Relaxed point defects in Mg2Sn2As3P (C2)

Each is one defect in a periodic cell, named by the atoms that it adds and removes. Nearby atoms may have rearranged, and its site needn't be the most stable one. Unless it was free, the lattice is the bulk crystal's, which may come from another functional.

One interstitial Pd atom (As24Mg16P8PdSn16), relaxed in r2SCAN+rVV10 with the lattice free:
65
Lattice="0.0087 -12.0856 0.0095 -10.5068 -6.031 -5.357 -5.0725 -12.0693 -16.0904" pbc="T T T"
Sn -14.9 -21.052 -19.478
Sn -14.92 -27.095 -19.439
Sn -12.255 -24.087 -18.133
Sn -12.267 -18.01 -18.14
As -14.277 -22.586 -17.466
As -7.663 -19.578 -17.403
As -14.292 -16.532 -17.431
Mg -9.673 -21.128 -16.829
Mg -9.666 -15.069 -16.839
As -11.641 -25.617 -16.111
As -11.629 -19.535 -16.124
Mg -13.647 -21.036 -15.484
Mg -6.988 -18.106 -15.368
Mg -13.616 -15.075 -15.364
Mg -6.998 -12.07 -15.384
As -8.98 -22.588 -14.782
As -9.005 -16.562 -14.8
Sn -11.01 -24.072 -14.108
Sn -11.029 -18.034 -14.07
P -13.03 -22.534 -13.573
P -6.384 -19.621 -13.423
P -13 -16.584 -13.418
P -6.361 -13.583 -13.445
Sn -8.364 -21.056 -12.77
Sn -8.313 -15.053 -12.795
As -10.384 -19.571 -12.063
As -10.335 -13.568 -12.097
Mg -12.412 -21.131 -11.528
Mg -5.769 -18.107 -11.485
Mg -12.394 -15.061 -11.47
Mg -5.802 -12.05 -11.495
As -7.79 -10.516 -10.76
As -7.736 -16.556 -10.741
Mg -9.721 -18.1 -10.013
Mg -9.764 -12.079 -10.033
As -5.137 -19.599 -9.447
As -11.724 -16.54 -9.421
As -5.141 -13.503 -9.43
As -11.786 -10.526 -9.446
Sn -7.155 -14.998 -8.73
Sn -7.159 -8.995 -8.737
P -9.106 -19.62 -8.069
P -9.13 -13.564 -8.07
Sn -4.578 -17.994 -7.492
Sn -11.087 -15.022 -7.403
Sn -4.467 -11.998 -7.412
Sn -11.086 -8.983 -7.438
As -6.544 -16.515 -6.698
As -6.494 -10.514 -6.722
Pd -2.168 -6.031 -6.516
Mg -8.509 -18.117 -6.111
Mg -8.498 -12.069 -6.119
As -10.466 -16.548 -5.376
As -3.848 -13.527 -5.39
As -10.468 -10.505 -5.406
As -3.918 -7.493 -5.354
Mg -5.814 -15.077 -4.644
Mg -5.852 -9.099 -4.64
As -7.833 -13.534 -4.061
As -7.809 -7.479 -4.068
Sn -3.228 -12.007 -3.359
Sn -3.281 -5.981 -3.311
P -5.207 -10.574 -2.689
P -5.23 -4.494 -2.697
As -2.578 -13.539 -1.351
